Relaxed crystal structures

Rb4HgAs2 (R-3m), relaxed in r2SCAN:
{"group": "R-3m", "cell": {"a": 6.018, "c": 28.612}, "sites": [["Rb", "6c", 0, 0, 0.2074], ["Rb", "6c", 0, 0, 0.3846], ["Hg", "3a", 0, 0, 0], ["As", "6c", 0, 0, 0.0871]]}

Na4BeAs2 (R-3m), relaxed in r2SCAN:
{"group": "R-3m", "cell": {"a": 5.031, "c": 23.982}, "sites": [["Na", "6c", 0, 0, 0.2091], ["Na", "6c", 0, 0, 0.3871], ["Be", "3a", 0, 0, 0], ["As", "6c", 0, 0, 0.0858]]}

Cs4BeAs2 (R-3m), relaxed in r2SCAN:
{"group": "R-3m", "cell": {"a": 6.212, "c": 27.313}, "sites": [["Cs", "6c", 0, 0, 0.2087], ["Cs", "6c", 0, 0, 0.3686], ["Be", "3a", 0, 0, 0], ["As", "6c", 0, 0, 0.0759]]}

Li2Sr2As2Te (R-3m), relaxed in PBE:
{"group": "R-3m", "cell": {"a": 4.584, "c": 30.508}, "sites": [["Li", "6c", 0, 0, 0.1443], ["Sr", "6c", 0, 0, 0.268], ["Te", "3a", 0, 0, 0], ["As", "6c", 0, 0, 0.4583]]}

Rb2K2BeAs2 (R-3m), relaxed in r2SCAN:
{"group": "R-3m", "cell": {"a": 5.749, "c": 26.865}, "sites": [["Rb", "6c", 0, 0, 0.2081], ["K", "6c", 0, 0, 0.3734], ["Be", "3a", 0, 0, 0], ["As", "6c", 0, 0, 0.0771]]}

Rb2K2BeAs2 (R-3m), relaxed in r2SCAN:
{"group": "R-3m", "cell": {"a": 5.857, "c": 25.732}, "sites": [["K", "6c", 0, 0, 0.2083], ["Rb", "6c", 0, 0, 0.3743], ["Be", "3a", 0, 0, 0], ["As", "6c", 0, 0, 0.0806]]}
